Relaxed structures: F-43m GaP(110) on Fddd Sc2Se3(001)

2 cells of GaP(110) on 1 of Sc2Se3(001), with [1-12] along [110]; the film is strained by +0.0% and −0.3% in the plane and +0.2% along its normal. The learned potential PET-MAD placed the film on the substrate, for up to three pairs of terminations. DFT then relaxed up to 6 Å on each side of the interface, with the rest of the substrate held and the rest of the film rigid, and the same atoms of each slab alone.

The interface (20 Ga, 20 P, 16 Sc and 24 Se atoms), relaxed in r2SCAN+rVV10:
80
Lattice="6.6451 0 0 2.197 6.2713 0 0 0 53.76" pbc="T T F"
Se 2.344 1.654 6.59
Se 6.494 4.615 6.588
Sc 4.418 3.141 6.961
Sc 7.741 3.138 8.446
Sc 3.322 0.005 8.456
Se 5.552 1.521 8.596
Se 3.286 4.755 8.598
Se 2.226 1.606 10.406
Se 6.619 4.666 10.405
Sc 4.42 3.136 10.498
Se 5.53 1.603 12.378
Sc 1.099 3.136 12.354
Se 3.312 4.668 12.378
Sc 0 0 14.237
Se 2.2 1.583 14.264
Sc 4.421 3.136 14.291
Se 6.643 4.688 14.264
Se 5.566 1.554 16.151
Sc 1.099 3.136 16.174
Se 3.276 4.718 16.151
Sc 0 0 18.105
Se 2.178 1.582 18.128
Se 6.664 4.689 18.128
Sc 3.322 0 19.988
Se 5.544 1.552 20.015
Sc 1.099 3.136 20.042
Se 3.298 4.719 20.015
Sc 0 0 21.925
Se 2.213 1.532 21.902
Se 6.629 4.739 21.902
Sc 5.509 6.267 23.841
Se 5.52 1.544 23.864
Se 3.306 4.736 23.876
Se 2.217 1.568 25.721
Sc 4.412 3.112 25.737
Se 6.606 4.704 25.723
Sc 6.614 0.008 25.762
Sc 3.317 0.005 27.6
Se 5.557 1.605 27.637
Se 3.363 4.734 27.6
P 2.443 1.655 29.587
P 6.786 4.912 29.586
Ga 2.309 4.002 29.721
Ga 4.665 0.966 29.988
Ga 1.421 0.945 31.567
Ga 5.774 4.183 31.565
P 3.526 4.868 31.565
P 5.893 1.836 31.691
Ga 4.703 0.993 33.55
P 2.484 1.755 33.517
Ga 2.459 4.113 33.525
P 6.888 4.918 33.517
Ga 1.377 0.989 35.451
P 5.805 1.773 35.451
Ga 5.798 4.125 35.451
P 3.581 4.909 35.451
Ga 4.699 0.989 37.376
P 2.482 1.773 37.376
Ga 2.475 4.125 37.376
P 6.903 4.909 37.376
Ga 1.377 0.989 39.302
P 5.805 1.773 39.302
Ga 5.798 4.125 39.302
P 3.581 4.909 39.302
Ga 4.699 0.989 41.228
P 2.482 1.773 41.228
Ga 2.475 4.125 41.228
P 6.903 4.909 41.228
Ga 1.368 0.979 43.126
Ga 5.789 4.114 43.126
P 5.789 1.757 43.165
P 3.565 4.893 43.165
Ga 4.705 0.983 45.145
P 2.485 1.765 45.059
Ga 2.481 4.119 45.145
P 6.906 4.9 45.059
Ga 1.069 0.763 46.6
Ga 5.49 3.898 46.6
P 5.677 1.673 47.2
P 3.453 4.808 47.2

The strained slab of F-43m GaP(110) alone (20 Ga and 20 P atoms), relaxed in r2SCAN+rVV10:
40
Lattice="6.6451 0 0 2.197 6.2713 0 0 0 32" pbc="T T F"
P 2.345 1.674 7.141
P 6.766 4.809 7.139
Ga 4.382 0.763 7.741
Ga 2.159 3.9 7.74
Ga 1.371 0.984 9.194
Ga 5.794 4.118 9.193
P 5.797 1.766 9.281
P 3.574 4.901 9.281
Ga 4.681 0.979 11.213
P 2.456 1.756 11.174
Ga 2.456 4.114 11.213
P 6.875 4.892 11.174
Ga 1.368 0.991 13.112
P 5.796 1.774 13.112
Ga 5.789 4.126 13.112
P 3.572 4.91 13.112
Ga 4.691 0.991 15.038
P 2.474 1.774 15.038
Ga 2.467 4.126 15.038
P 6.895 4.91 15.038
Ga 1.368 0.991 16.964
P 5.796 1.774 16.964
Ga 5.789 4.126 16.964
P 3.572 4.91 16.964
Ga 4.691 0.991 18.889
P 2.474 1.774 18.889
Ga 2.467 4.126 18.889
P 6.895 4.91 18.889
Ga 1.359 0.98 20.788
P 5.78 1.758 20.826
Ga 5.78 4.116 20.788
P 3.556 4.894 20.826
P 2.476 1.766 22.72
P 6.897 4.902 22.72
Ga 4.696 0.984 22.806
Ga 2.472 4.12 22.806
Ga 1.061 0.764 24.262
Ga 5.482 3.9 24.262
P 5.668 1.674 24.861
P 3.444 4.81 24.861
